Relaxed structures from a DFT study of CH3NH adsorbed on Si-terminated ZrSi2(021) (axes c < a < b)

They can include metastable forms and reference structures, such as a clean host or a free molecule. Learned potentials proposed many of the starting structures, and made any amorphous part.

A slab (CH4NSi36Zr18), relaxed in rev-vdW-DF2 with the first 30 atoms held:
60
Lattice="9.9472 0 0 -3.7619 9.2084 0 0 0 25" pbc="T T F"
Si 2.498 0.55 6
Si 4.559 3.619 6
Si 6.621 6.689 6
Si 7.399 1.712 6.352
Si -0.487 4.781 6.352
Si 1.575 7.851 6.352
Zr 9.669 0.187 7.045
Zr 1.783 3.256 7.045
Zr 3.845 6.326 7.045
Zr 4.782 1.242 7.301
Zr 6.844 4.311 7.301
Zr -1.041 7.381 7.301
Si -0.833 2.787 7.994
Si 1.229 5.856 7.994
Si 3.291 8.926 7.994
Si 2.007 0.879 8.345
Si 4.068 3.949 8.345
Si 6.13 7.018 8.345
Si 5.917 2.707 9.291
Si -1.969 5.777 9.291
Si 0.093 8.846 9.291
Si 8.756 0.8 9.642
Si 0.871 3.869 9.642
Si 2.932 6.939 9.642
Zr 3.141 2.345 10.335
Zr 5.202 5.414 10.335
Zr -2.683 8.484 10.335
Zr 6.14 0.33 10.591
Zr 8.202 3.4 10.591
Zr 0.316 6.469 10.591
Si 0.517 1.895 11.272
Si 2.565 4.943 11.271
Si 4.628 8.028 11.259
Si -2.454 6.103 11.647
Si 5.404 3.042 11.656
Si -0.41 9.194 11.661
Si 7.243 1.813 12.585
Si -0.641 4.886 12.595
Si 1.424 7.959 12.591
Si 2.294 2.926 13.019
Si 4.307 5.972 12.967
Si -3.54 9.108 12.996
Zr 4.588 1.377 13.646
Zr 6.635 4.421 13.621
Zr -1.23 7.534 13.635
Zr -0.371 2.489 13.857
Zr 1.68 5.546 13.855
Zr 3.752 8.612 13.892
Si 6.054 7.063 14.353
Si 1.851 1.004 14.547
Si 3.908 4.071 14.555
Si 7.05 1.957 14.923
Si -0.85 5.023 14.936
Si 1.206 8.08 14.93
N 4.938 7.632 15.685
H 4.362 6.835 15.993
H 9.804 0.014 16.537
C 5.439 8.367 16.868
H 6.065 7.721 17.504
H 4.589 8.746 17.454

A slab (CH4NSi36Zr18), relaxed in rev-vdW-DF2 with the first 30 atoms held:
60
Lattice="9.9472 0 0 -3.7619 9.2084 0 0 0 25" pbc="T T F"
Si 2.498 0.55 6
Si 4.559 3.619 6
Si 6.621 6.689 6
Si 7.399 1.712 6.352
Si -0.487 4.781 6.352
Si 1.575 7.851 6.352
Zr 9.669 0.187 7.045
Zr 1.783 3.256 7.045
Zr 3.845 6.326 7.045
Zr 4.782 1.242 7.301
Zr 6.844 4.311 7.301
Zr -1.041 7.381 7.301
Si -0.833 2.787 7.994
Si 1.229 5.856 7.994
Si 3.291 8.926 7.994
Si 2.007 0.879 8.345
Si 4.068 3.949 8.345
Si 6.13 7.018 8.345
Si 5.917 2.707 9.291
Si -1.969 5.777 9.291
Si 0.093 8.846 9.291
Si 8.756 0.8 9.642
Si 0.871 3.869 9.642
Si 2.932 6.939 9.642
Zr 3.141 2.345 10.335
Zr 5.202 5.414 10.335
Zr -2.683 8.484 10.335
Zr 6.14 0.33 10.591
Zr 8.202 3.4 10.591
Zr 0.316 6.469 10.591
Si 0.495 1.872 11.274
Si 2.577 4.95 11.271
Si 4.636 8.003 11.307
Si -0.418 9.196 11.647
Si 5.398 3.075 11.681
Si 7.449 6.112 11.67
Si 7.204 1.85 12.607
Si -0.678 4.902 12.593
Si 1.414 7.972 12.581
Si -3.568 9.178 12.943
Si 2.204 2.913 12.954
Si 4.313 6.007 12.991
Zr 4.535 1.395 13.642
Zr -1.272 7.56 13.614
Zr 6.603 4.494 13.757
Zr -0.419 2.513 13.878
Zr 1.66 5.567 13.851
Zr 3.729 8.65 13.856
Si 1.786 0.997 14.537
Si 3.766 3.97 14.467
Si 5.973 7.12 14.5
Si -0.829 5.08 14.924
Si 1.207 8.114 14.912
Si 7.01 1.954 14.954
N 5.919 5.755 15.748
H 4.929 5.539 15.95
H -2.309 6.238 16.887
C 6.622 5.849 17.042
H 6.702 4.853 17.503
H 6.09 6.528 17.729
